Relaxed structures from a DFT study of these cases:
- tricarbonyl(trimethylenemethane)ruthenium adsorbed on a full inhibitor layer of pivalic acid (bound by tBuCOOH → C5H9O2* + ½ H2; 3.4 per nm²) on bare Cu(111)
- the reaction Ru(tmm)(CO)3 → Ru(tmm)(CO)2* + CO* (Ru(tmm)(CO)3 = tricarbonyl(trimethylenemethane)ruthenium) at a full inhibitor layer of pivalic acid (bound by tBuCOOH → C5H9O2* + ½ H2; 3.4 per nm²) on bare Cu(111)
- the reaction [C5H9O2]* + Ru(tmm)(CO)3 → [C5H9O2]Ru(tmm)(CO)2* + CO (Ru(tmm)(CO)3 = tricarbonyl(trimethylenemethane)ruthenium) at a full inhibitor layer of pivalic acid (bound by tBuCOOH → C5H9O2* + ½ H2; 3.4 per nm²) on bare Cu(111)
- tricarbonyl(trimethylenemethane)ruthenium adsorbed on a full inhibitor layer of pivalic acid (bound by tBuCOOH → C5H9O2* + ½ H2; 3.4 per nm²), less one molecule per cell, on bare Cu(111)
- the reaction Ru(tmm)(CO)3 → Ru(tmm)(CO)2* + CO* (Ru(tmm)(CO)3 = tricarbonyl(trimethylenemethane)ruthenium) at a full inhibitor layer of pivalic acid (bound by tBuCOOH → C5H9O2* + ½ H2; 3.4 per nm²), less one molecule per cell, on bare Cu(111)

They can include metastable forms and reference structures, such as a clean host or a free molecule. Learned potentials proposed many of the starting structures, and made any amorphous part.

A slab (C32Cu108H51O13Ru), relaxed in r2SCAN+rVV10 with the first 54 atoms held:
205
Lattice="13.0813 0 0 -6.5407 11.3288 0 0 0 30" pbc="T T F"
Cu 2.907 0 6
Cu 7.267 0 6
Cu 11.628 0 6
Cu 0.727 1.259 6
Cu 5.087 1.259 6
Cu 9.448 1.259 6
Cu -1.454 2.518 6
Cu 2.907 2.518 6
Cu 7.267 2.518 6
Cu 0.727 3.776 6
Cu 5.087 3.776 6
Cu 9.448 3.776 6
Cu -1.454 5.035 6
Cu 2.907 5.035 6
Cu 7.267 5.035 6
Cu -3.634 6.294 6
Cu 0.727 6.294 6
Cu 5.087 6.294 6
Cu -1.454 7.553 6
Cu 2.907 7.553 6
Cu 7.267 7.553 6
Cu -3.634 8.811 6
Cu 0.727 8.811 6
Cu 5.087 8.811 6
Cu -5.814 10.07 6
Cu -1.453 10.07 6
Cu 2.907 10.07 6
Cu 1.454 0 8.056
Cu 5.814 0 8.056
Cu 10.174 0 8.056
Cu -0.727 1.259 8.056
Cu 3.634 1.259 8.056
Cu 7.994 1.259 8.056
Cu 1.454 2.518 8.056
Cu 5.814 2.518 8.056
Cu 10.174 2.518 8.056
Cu -0.727 3.776 8.056
Cu 3.634 3.776 8.056
Cu 7.994 3.776 8.056
Cu -2.907 5.035 8.056
Cu 1.454 5.035 8.056
Cu 5.814 5.035 8.056
Cu -0.727 6.294 8.056
Cu 3.634 6.294 8.056
Cu 7.994 6.294 8.056
Cu -2.907 7.553 8.056
Cu 1.454 7.553 8.056
Cu 5.814 7.553 8.056
Cu -5.087 8.811 8.056
Cu -0.727 8.811 8.056
Cu 3.634 8.811 8.056
Cu -2.907 10.07 8.056
Cu 1.454 10.07 8.056
Cu 5.814 10.07 8.056
Cu 10.902 1.229 10.022
Cu 4.363 5.043 10.046
Cu 2.154 6.286 10.048
Cu 2.193 1.241 10.084
Cu 6.539 1.266 10.093
Cu -0.017 2.5 10.098
Cu 4.351 2.5 10.07
Cu 8.719 2.493 10.093
Cu 2.161 3.763 10.071
Cu 6.553 3.766 10.127
Cu 10.896 3.754 10.102
Cu -0.033 5.006 10.11
Cu 8.692 5.024 10.106
Cu -2.193 6.28 10.124
Cu -0.039 7.511 10.133
Cu 4.379 7.566 10.078
Cu 8.687 7.552 10.124
Cu 2.142 8.802 10.06
Cu -0.036 10.042 10.103
Cu 4.379 10.042 10.132
Cu -4.386 10.062 10.124
Cu -2.18 11.283 10.14
Cu 2.179 11.313 10.069
Cu 6.536 11.285 10.148
Cu 6.572 6.292 10.175
Cu -2.175 8.791 10.186
Cu 6.557 8.799 10.283
Cu 5.064 3.817 12.04
Cu 2.915 5.078 12.037
Cu 2.886 7.547 12.004
Cu 0.729 11.31 12.05
Cu 9.441 1.213 12.099
Cu 0.71 1.26 12.08
Cu 5.118 1.263 12.079
Cu 2.891 2.529 12.09
Cu 11.602 2.463 12.129
Cu 9.423 3.775 12.074
Cu 0.742 6.211 12.127
Cu 5.068 6.31 12.059
Cu 9.362 6.281 12.092
Cu 0.717 8.748 12.084
Cu -3.685 8.78 12.117
Cu 2.864 10.055 12.071
Cu -3.644 11.31 12.11
Cu 7.305 2.475 12.183
Cu 0.717 3.731 12.164
Cu -1.481 4.967 12.155
Cu 5.054 11.317 12.186
Cu 7.229 5.009 12.29
Cu -1.513 7.48 12.264
Cu 5.017 8.804 12.263
Cu -1.438 10.056 12.31
Cu -5.834 10.108 12.394
Cu 7.225 7.552 12.493
C 10.793 1.274 13.553
O 2.87 0.201 14.013
O 0.793 8.751 13.995
O 7.596 2.524 14.147
C 3.791 2.748 14.073
O -1.574 4.917 14.104
H 3.72 6.586 14.091
O 4.801 2.158 14.201
Ru 2.362 3.953 14.25
O 6.89 4.639 14.242
O -1.581 7.154 14.236
O 4.844 8.629 14.205
O -0.868 10.222 14.276
H 1.274 6.704 14.431
O -5.627 10.536 14.415
O 6.821 7.637 14.527
O 10.701 1.331 14.713
C 0.938 2.792 14.695
C 3.754 5.685 14.698
C 0.132 9.576 14.696
C 7.212 3.545 14.788
C -1.642 6.004 14.75
C -4.56 11.083 14.799
H 2.463 10.637 14.866
H 4.751 5.372 14.985
C 5.779 8.197 14.958
C 1.372 5.825 15.058
H 7.788 0.552 15.163
O 0.16 2.119 15.211
H 9.103 5.381 15.478
C 2.652 5.5 15.592
C 1.756 11.026 15.604
H 0.508 5.575 15.653
H 2.368 8.482 15.763
H -2.491 9.785 15.843
H 4.299 0.711 15.887
H -3.771 7.065 15.9
H -4.015 8.934 15.922
C 0.792 9.906 16.033
H 5.463 10.591 15.962
H 6.377 1.428 16.224
H -1.791 3.702 16.196
C -1.984 5.889 16.236
C 9.57 6.052 16.198
H 3.917 9.829 16.202
C 7.179 3.436 16.323
C -4.139 11.1 16.276
H 3.039 1.826 16.418
H 9.352 3.629 16.375
C 2.701 4.339 16.409
H 7.105 5.61 16.415
C -3.435 9.729 16.381
H 8.872 0.026 16.47
C 3.452 0.828 16.549
H 8.781 1.99 16.5
H -1.471 7.962 16.541
C 5.553 8.457 16.473
C 1.641 8.75 16.522
H 5.176 2.654 16.596
H 3.632 7.411 16.576
C 4.933 9.86 16.568
H 1.046 7.871 16.749
C 6.205 2.352 16.761
C 8.573 3.012 16.794
H 3.658 3.989 16.769
C -1.55 4.549 16.833
H -0.91 11.02 16.818
C 6.719 4.746 16.941
H 5.633 4.796 16.891
H 7.607 8.973 16.933
H 1.843 4.086 17.021
H -0.471 4.534 17
H -6.179 10.847 17.049
C -1.418 7.021 17.08
C 4.562 7.483 17.116
H 9.159 5.858 17.188
H 4.986 6.491 17.222
C -0.132 10.351 17.157
C 1.283 0.018 17.284
H 1.072 1.087 17.342
H 7.204 7.305 17.266
C 6.829 8.324 17.287
H -0.385 6.825 17.365
H 2.167 9.052 17.429
H -3.244 9.474 17.426
H 3.786 0.734 17.586
H -0.605 9.494 17.635
H 4.917 10.188 17.611
H 6.337 2.166 17.831
H -2.026 4.412 17.807
H 8.622 3.083 17.884
H 0.458 10.869 17.917
H 6.999 4.797 17.996
H -1.999 7.116 18.001
H 4.339 7.857 18.119
H 6.613 8.584 18.326
H -4.925 11.016 18.272

A slab (C25Cu108H45O10), relaxed in r2SCAN+rVV10 with the first 54 atoms held:
188
Lattice="13.0813 0 0 -6.5407 11.3288 0 0 0 25" pbc="T T F"
Cu 2.907 0 6
Cu 7.267 0 6
Cu 11.628 0 6
Cu 0.727 1.259 6
Cu 5.087 1.259 6
Cu 9.448 1.259 6
Cu -1.454 2.518 6
Cu 2.907 2.518 6
Cu 7.267 2.518 6
Cu 0.727 3.776 6
Cu 5.087 3.776 6
Cu 9.448 3.776 6
Cu -1.454 5.035 6
Cu 2.907 5.035 6
Cu 7.267 5.035 6
Cu -3.634 6.294 6
Cu 0.727 6.294 6
Cu 5.087 6.294 6
Cu -1.454 7.553 6
Cu 2.907 7.553 6
Cu 7.267 7.553 6
Cu -3.634 8.811 6
Cu 0.727 8.811 6
Cu 5.087 8.811 6
Cu -5.814 10.07 6
Cu -1.453 10.07 6
Cu 2.907 10.07 6
Cu 1.454 0 8.056
Cu 5.814 0 8.056
Cu 10.174 0 8.056
Cu -0.727 1.259 8.056
Cu 3.634 1.259 8.056
Cu 7.994 1.259 8.056
Cu 1.454 2.518 8.056
Cu 5.814 2.518 8.056
Cu 10.174 2.518 8.056
Cu -0.727 3.776 8.056
Cu 3.634 3.776 8.056
Cu 7.994 3.776 8.056
Cu -2.907 5.035 8.056
Cu 1.454 5.035 8.056
Cu 5.814 5.035 8.056
Cu -0.727 6.294 8.056
Cu 3.634 6.294 8.056
Cu 7.994 6.294 8.056
Cu -2.907 7.553 8.056
Cu 1.454 7.553 8.056
Cu 5.814 7.553 8.056
Cu -5.087 8.811 8.056
Cu -0.727 8.811 8.056
Cu 3.634 8.811 8.056
Cu -2.907 10.07 8.056
Cu 1.454 10.07 8.056
Cu 5.814 10.07 8.056
Cu 2.177 1.241 10.08
Cu 10.91 1.24 10.085
Cu 6.539 1.25 10.098
Cu -0.008 2.506 10.072
Cu 4.365 2.514 10.09
Cu 8.71 2.501 10.084
Cu 6.54 3.748 10.122
Cu -2.18 3.787 10.095
Cu 2.179 3.761 10.066
Cu -0.022 5.028 10.091
Cu 4.373 5.027 10.108
Cu 8.683 5.018 10.105
Cu -2.181 6.285 10.123
Cu 2.17 6.281 10.084
Cu 4.356 7.539 10.073
Cu 8.685 7.537 10.117
Cu 2.149 8.795 10.103
Cu 6.559 8.794 10.147
Cu -0.02 10.037 10.12
Cu -4.377 10.055 10.11
Cu 4.366 10.077 10.092
Cu -2.171 11.283 10.104
Cu 2.169 11.31 10.071
Cu 6.54 11.299 10.115
Cu 6.525 6.28 10.162
Cu -0.033 7.548 10.151
Cu -2.173 8.791 10.152
Cu 2.91 0.006 12.094
Cu 9.474 1.215 12.082
Cu 0.748 1.3 12.07
Cu 5.073 1.251 12.084
Cu 2.911 2.501 12.116
Cu 11.612 2.515 12.077
Cu 9.458 3.745 12.08
Cu 0.753 3.756 12.086
Cu 2.868 4.99 12.094
Cu 0.742 6.254 12.105
Cu 5.005 6.285 12.139
Cu 9.387 6.255 12.078
Cu 2.88 7.536 12.094
Cu -3.66 8.79 12.097
Cu 5.049 8.834 12.051
Cu 2.912 10.068 12.092
Cu 0.748 11.291 12.076
Cu 7.329 2.418 12.165
Cu 5.048 3.745 12.151
Cu -1.42 4.984 12.184
Cu 7.258 4.963 12.19
Cu -1.502 7.505 12.25
Cu 0.74 8.78 12.198
Cu -5.795 10.049 12.233
Cu 5.086 11.311 12.185
Cu 7.233 7.512 12.289
Cu -1.47 10.085 12.252
O 12.472 0.849 13.876
O 6.252 4.358 13.915
O 4.597 6.82 14.005
O 0.649 8.816 14.146
O 7.317 2.412 14.173
O -1.362 5.081 14.161
O -2.108 7.191 14.17
O 6.699 7.556 14.241
O -1.184 10.108 14.219
O -5.595 10.605 14.19
C 0.341 0.314 14.558
C 6.596 3.34 14.613
H 1.878 2.53 14.728
H 8.469 5.676 14.741
C -1.994 6.043 14.691
C 5.515 7.411 14.655
H 5.093 9.946 14.682
H 9.317 4.103 14.816
C -0.255 9.45 14.766
H 3.504 9.187 14.862
H 4.143 2.527 14.977
H 0.208 3.009 15.066
H 5.25 1.2 15.357
C 9.043 4.999 15.381
C 4.436 9.429 15.382
C 1.076 2.488 15.473
C 4.847 2.146 15.724
H 2.785 0.306 15.776
C 0.741 1.034 15.844
H 4.564 4.82 15.775
C -2.797 5.703 15.95
C 5.088 8.146 15.932
C 5.96 3.175 15.986
H 7.379 0.066 16.118
H 3.274 6.964 16.099
H -3.752 7.647 16.075
H 8.398 4.7 16.208
H 7.027 9.058 16.225
H 1.959 10.036 16.237
H 4.207 10.11 16.204
H 11.735 1.422 16.329
H -1.757 3.833 16.301
H 1.184 7.741 16.324
C -0.134 9.46 16.289
H 1.417 3.022 16.365
C 1.951 0.354 16.476
C 5.33 4.47 16.465
H -0.515 7.329 16.508
H 4.296 1.969 16.648
H 7.702 1.998 16.579
H 6.082 5.258 16.56
H -2.294 9.439 16.55
C 1.013 10.432 16.599
C -3.266 6.923 16.73
C 4.028 7.407 16.748
C -0.449 1.031 16.812
C -2.028 4.735 16.847
C 0.246 8.06 16.774
C 6.3 8.479 16.791
H -4.82 10.663 16.785
H -1.562 11.017 16.78
C -1.42 9.951 16.947
C 6.949 2.641 17.029
H 6.792 7.567 17.135
H 12.425 0.025 17.176
H -1.113 5.188 17.235
H -2.446 7.413 17.251
H 2.265 0.915 17.36
H 4.875 4.311 17.447
H 4.464 6.627 17.368
H 3.534 8.121 17.412
H 7.46 3.46 17.537
H 9.092 6.602 17.485
H -0.214 1.663 17.672
H 10.427 4.454 17.698
H 5.987 9.046 17.672
H 1.084 10.592 17.678
H 6.413 2.067 17.789
H 0.358 8.062 17.862
H -1.368 9.781 18.025

A slab (C32Cu108H51O13Ru), relaxed in r2SCAN+rVV10 with the first 54 atoms held:
205
Lattice="13.0813 0 0 -6.5407 11.3288 0 0 0 30" pbc="T T F"
Cu 2.907 0 6
Cu 7.267 0 6
Cu 11.628 0 6
Cu 0.727 1.259 6
Cu 5.087 1.259 6
Cu 9.448 1.259 6
Cu -1.454 2.518 6
Cu 2.907 2.518 6
Cu 7.267 2.518 6
Cu 0.727 3.776 6
Cu 5.087 3.776 6
Cu 9.448 3.776 6
Cu -1.454 5.035 6
Cu 2.907 5.035 6
Cu 7.267 5.035 6
Cu -3.634 6.294 6
Cu 0.727 6.294 6
Cu 5.087 6.294 6
Cu -1.454 7.553 6
Cu 2.907 7.553 6
Cu 7.267 7.553 6
Cu -3.634 8.811 6
Cu 0.727 8.811 6
Cu 5.087 8.811 6
Cu -5.814 10.07 6
Cu -1.453 10.07 6
Cu 2.907 10.07 6
Cu 1.454 0 8.056
Cu 5.814 0 8.056
Cu 10.174 0 8.056
Cu -0.727 1.259 8.056
Cu 3.634 1.259 8.056
Cu 7.994 1.259 8.056
Cu 1.454 2.518 8.056
Cu 5.814 2.518 8.056
Cu 10.174 2.518 8.056
Cu -0.727 3.776 8.056
Cu 3.634 3.776 8.056
Cu 7.994 3.776 8.056
Cu -2.907 5.035 8.056
Cu 1.454 5.035 8.056
Cu 5.814 5.035 8.056
Cu -0.727 6.294 8.056
Cu 3.634 6.294 8.056
Cu 7.994 6.294 8.056
Cu -2.907 7.553 8.056
Cu 1.454 7.553 8.056
Cu 5.814 7.553 8.056
Cu -5.087 8.811 8.056
Cu -0.727 8.811 8.056
Cu 3.634 8.811 8.056
Cu -2.907 10.07 8.056
Cu 1.454 10.07 8.056
Cu 5.814 10.07 8.056
Cu 2.187 1.238 10.128
Cu 10.856 1.245 10.074
Cu 6.54 1.251 10.101
Cu -0.007 2.477 10.088
Cu 4.332 2.523 10.113
Cu 8.693 2.487 10.148
Cu 2.185 3.777 10.114
Cu 10.889 3.753 10.084
Cu -0.001 5.005 10.08
Cu 8.697 5.013 10.063
Cu -2.191 6.281 10.07
Cu 6.541 6.264 10.102
Cu -0.017 7.53 10.066
Cu -4.358 7.57 10.086
Cu 4.363 7.552 10.136
Cu -2.179 8.826 10.098
Cu 2.199 8.772 10.093
Cu 6.512 8.819 10.135
Cu 4.359 10.041 10.122
Cu 0 10.074 10.082
Cu -2.205 11.311 10.115
Cu 2.188 11.32 10.075
Cu 6.539 11.311 10.087
Cu 6.519 3.756 10.154
Cu 4.331 5.006 10.163
Cu 2.212 6.277 10.155
Cu -4.361 10.06 10.155
Cu 9.402 6.287 12.023
Cu 0.732 8.764 12.025
Cu 7.325 0.001 12.12
Cu 0.719 1.204 12.111
Cu 5.085 1.274 12.053
Cu 11.615 2.442 12.115
Cu 0.662 3.744 12.073
Cu 9.466 3.754 12.096
Cu -1.434 5.007 12.079
Cu 0.688 6.275 12.072
Cu 5.091 6.273 12.093
Cu -1.447 7.536 12.072
Cu 7.277 7.553 12.078
Cu 2.859 10.043 12.083
Cu -1.37 10.146 12.13
Cu 5.067 11.328 12.058
Cu 9.429 1.244 12.241
Cu 2.886 2.511 12.161
Cu 7.233 2.496 12.236
Cu 5.04 3.769 12.214
Cu 7.256 5.036 12.221
Cu 2.904 7.53 12.248
Cu -3.592 8.787 12.173
Cu 7.268 10.05 12.162
Cu -3.59 11.325 12.241
Cu 2.837 5.038 12.329
Cu 5.083 8.787 12.27
O 1.648 2.708 13.82
C 9.838 4.719 13.817
C 11.118 0.884 13.922
O -2.349 8.288 13.871
H 2.72 10.28 14.023
O -5.877 10.71 14.049
H 4.977 11.181 13.99
C 2.277 11.291 13.961
O -2.382 5.522 14.08
O -1.032 10.07 14.13
O 4.855 3.445 14.176
O 3.101 7.546 14.233
O -3.687 11.06 14.248
O 6.701 2.202 14.345
C 7.042 5.281 14.288
H -0.281 6.853 14.269
O 4.921 8.835 14.293
C 9.756 0.982 14.376
H 11.805 1.57 14.408
O 2.238 4.782 14.391
H 1.298 11.318 14.44
Ru 8.339 3.803 14.486
C -1.507 8.986 14.545
H 0.945 8.107 14.558
H -0.954 3.518 14.729
C 1.683 3.698 14.654
O 6.308 6.058 14.746
C -4.789 10.676 14.712
C 5.686 2.799 14.856
C 3.993 8.182 14.858
C 0.193 7.475 15.034
H 7.321 8.291 15.026
H -3.998 8.191 15.109
C 9.397 2.03 15.313
H -0.473 5.106 15.301
H 0.404 1.436 15.472
C -0.526 4.06 15.574
H 0.712 6.807 15.711
C -4.891 8.476 15.657
H 3.32 2.411 15.825
H 10.274 2.386 15.847
C -0.865 8.325 15.761
H 4.207 0.902 15.922
C 0.853 3.513 15.938
H -2.327 6.723 15.936
H 8.631 1.683 15.996
H 0.536 9.943 16.117
C -4.85 9.963 16.071
C 8.593 4.421 16.221
H 6.103 10.248 16.221
C 0.693 2.054 16.318
C 4.087 1.882 16.381
C 5.393 2.664 16.352
H -1.202 3.965 16.429
H 4.463 4.619 16.373
H 2.881 6.346 16.418
C 3.92 8.219 16.404
H -2.718 10.128 16.411
H 4.286 10.394 16.404
H 8.126 7.847 16.549
H 6.091 8.09 16.496
H 2.591 9.933 16.5
C -1.768 7.401 16.573
H 6.684 0.944 16.652
H 1.61 1.643 16.734
C -0.192 9.35 16.669
H 1.856 7.719 16.843
C 3.598 9.663 16.821
C 2.846 7.295 16.946
C 6.978 10.316 16.857
C 5.174 4.045 16.967
H 6.107 4.605 17.031
H 1.279 5.358 17.007
H 5.255 6.626 16.956
C 5.227 7.711 17.007
C -3.651 10.228 16.957
C 6.438 1.887 17.14
H -0.085 1.98 17.081
C 1.381 4.286 17.141
H -0.917 10.034 17.11
O 8.871 4.898 17.233
H -1.139 6.803 17.238
H -2.467 7.956 17.193
H 7.35 2.463 17.291
H 2.426 4.062 17.35
H -6.04 11.311 17.28
H 3.767 1.762 17.419
H -3.693 11.227 17.383
H 0.317 8.844 17.491
H 6.87 9.621 17.688
H -3.658 9.521 17.789
H 3.631 9.739 17.912
H 4.782 3.933 17.982
H 0.79 4.003 18.016
H 3.026 7.117 18.009
H 6.031 1.659 18.128
H 5.272 8.001 18.06

A slab (C32Cu108H51O13Ru), relaxed in r2SCAN+rVV10 with the first 54 atoms held:
205
Lattice="13.0813 0 0 -6.5407 11.3288 0 0 0 30" pbc="T T F"
Cu 2.907 0 6
Cu 7.267 0 6
Cu 11.628 0 6
Cu 0.727 1.259 6
Cu 5.087 1.259 6
Cu 9.448 1.259 6
Cu -1.454 2.518 6
Cu 2.907 2.518 6
Cu 7.267 2.518 6
Cu 0.727 3.776 6
Cu 5.087 3.776 6
Cu 9.448 3.776 6
Cu -1.454 5.035 6
Cu 2.907 5.035 6
Cu 7.267 5.035 6
Cu -3.634 6.294 6
Cu 0.727 6.294 6
Cu 5.087 6.294 6
Cu -1.454 7.553 6
Cu 2.907 7.553 6
Cu 7.267 7.553 6
Cu -3.634 8.811 6
Cu 0.727 8.811 6
Cu 5.087 8.811 6
Cu -5.814 10.07 6
Cu -1.453 10.07 6
Cu 2.907 10.07 6
Cu 1.454 0 8.056
Cu 5.814 0 8.056
Cu 10.174 0 8.056
Cu -0.727 1.259 8.056
Cu 3.634 1.259 8.056
Cu 7.994 1.259 8.056
Cu 1.454 2.518 8.056
Cu 5.814 2.518 8.056
Cu 10.174 2.518 8.056
Cu -0.727 3.776 8.056
Cu 3.634 3.776 8.056
Cu 7.994 3.776 8.056
Cu -2.907 5.035 8.056
Cu 1.454 5.035 8.056
Cu 5.814 5.035 8.056
Cu -0.727 6.294 8.056
Cu 3.634 6.294 8.056
Cu 7.994 6.294 8.056
Cu -2.907 7.553 8.056
Cu 1.454 7.553 8.056
Cu 5.814 7.553 8.056
Cu -5.087 8.811 8.056
Cu -0.727 8.811 8.056
Cu 3.634 8.811 8.056
Cu -2.907 10.07 8.056
Cu 1.454 10.07 8.056
Cu 5.814 10.07 8.056
Cu -0.001 0.009 10.098
Cu 10.896 1.249 10.068
Cu 2.16 1.257 10.092
Cu 6.539 1.259 10.105
Cu 4.339 2.531 10.12
Cu 8.692 2.504 10.106
Cu 6.522 3.748 10.125
Cu 10.897 3.765 10.077
Cu 0.003 4.99 10.138
Cu 8.711 5.021 10.068
Cu -2.175 6.301 10.115
Cu 2.177 6.259 10.092
Cu 6.526 6.286 10.122
Cu -0.028 7.536 10.1
Cu 4.346 7.521 10.09
Cu 8.691 7.536 10.11
Cu -2.174 8.798 10.111
Cu 2.171 8.797 10.066
Cu 6.527 8.771 10.116
Cu 4.364 10.034 10.081
Cu -4.366 10.064 10.078
Cu -0.013 10.062 10.074
Cu -2.176 11.316 10.085
Cu 2.172 11.314 10.072
Cu 0.017 2.509 10.174
Cu 2.16 3.77 10.186
Cu 4.36 5.02 10.176
Cu 5.121 1.25 12.073
Cu 9.449 1.213 12.092
Cu 2.862 2.508 12.139
Cu 11.555 2.486 12.09
Cu 9.434 3.767 12.088
Cu -1.498 5.009 12.115
Cu 7.296 5.025 12.081
Cu 0.684 6.293 12.095
Cu 9.437 6.255 12.098
Cu 2.836 7.565 12.076
Cu -3.646 8.804 12.085
Cu 0.748 8.799 12.062
Cu 5.03 8.825 12.123
Cu 7.246 10.035 12.073
Cu -1.444 10.073 12.128
Cu 2.885 10.063 12.1
Cu -3.626 11.273 12.055
Cu 0.76 11.306 12.096
Cu 5.043 11.289 12.085
Cu 0.658 1.201 12.212
Cu 7.303 2.469 12.22
Cu 5.114 3.765 12.224
Cu 2.868 5.055 12.21
Cu 5.102 6.321 12.169
Cu -1.499 7.527 12.229
Cu 7.323 7.529 12.258
Cu 0.633 3.765 12.376
O 3.156 1.334 13.739
O 4.884 7.498 13.871
H -1.192 2.276 13.951
O -0.645 9.971 13.953
C 2.969 5.203 14.056
O 1.023 0.845 14.178
O 7.207 2.465 14.183
O 5.414 3.803 14.181
H -1.159 5.144 14.21
O -1.312 7.852 14.192
O 7.069 7.668 14.271
O 0.841 3.708 14.361
C 2.23 0.868 14.512
H -2.975 9.936 14.54
C 5.877 7.8 14.635
C -0.704 8.878 14.605
C 6.39 3.242 14.759
H 10.335 2.344 14.851
H 10.317 4.756 14.86
H 1.575 7.577 14.912
H 4.468 10.056 14.915
C 11.424 2.326 14.952
H -4.66 9.638 14.981
C -1.709 4.849 15.118
H 6.201 10.394 15.055
O 3.067 5.405 15.166
C -3.71 10.036 15.34
H 1.678 10.102 15.294
H 11.723 1.399 15.444
H 4.825 0.53 15.459
H 7.693 5.427 15.462
C 0.391 3.607 15.56
C 5.341 9.961 15.569
C -1.15 3.553 15.708
H 8.746 4.015 15.673
H 0.313 6.616 15.687
C 2.7 0.179 15.775
H -1.609 5.684 15.814
C 0.924 7.512 15.789
H 3.434 8.099 15.84
C 0.069 8.774 15.914
C 5.55 8.484 15.959
C 7.905 4.561 16.095
C 0.963 9.995 16.116
C 4.053 0.738 16.201
C 6.696 3.619 16.21
H -3.381 9.426 16.183
H 0.378 10.912 16.166
H 3.984 1.819 16.338
H 5.329 5.281 16.307
H 7.902 1.843 16.543
O 1.16 3.563 16.54
H 5.147 10.541 16.475
C 4.245 7.982 16.551
H 7.637 8.617 16.591
H -5.822 11.228 16.622
H 1.55 7.415 16.674
H 4.31 6.937 16.84
C 1.684 0.307 16.904
H 4.618 3.78 16.877
C 5.538 4.364 16.854
H -1.596 7.803 16.935
C 7.099 2.395 17.033
C 6.673 8.303 16.976
H 1.523 9.887 17.048
C -1.623 3.403 17.15
H 8.189 4.921 17.088
C -0.894 8.624 17.096
H 4.347 0.303 17.157
H 1.552 1.349 17.184
H 6.256 1.725 17.192
H 10.366 3.392 17.172
H 6.748 7.254 17.268
H -1.458 9.541 17.265
H 4.011 8.564 17.447
H -1.269 2.466 17.577
H 2.535 6.111 17.709
H -1.268 4.215 17.78
H -4.495 11.089 17.778
H 5.801 4.622 17.883
H 6.447 8.887 17.871
H 7.449 2.724 18.014
H -0.319 8.413 18
H 0.099 6.073 18.221
C 2.712 5.629 18.659
Ru 1.578 3.701 18.808
C 3.095 2.617 18.954
H 3.741 5.574 18.991
C 0.333 5.561 19.147
O 4.056 2.036 19.227
C 0.415 2.376 19.456
C 1.671 5.594 19.63
H -0.479 5.446 19.855
O -0.246 1.585 19.975
C 1.921 4.657 20.7
H 2.933 4.562 21.076
H 1.14 4.491 21.433
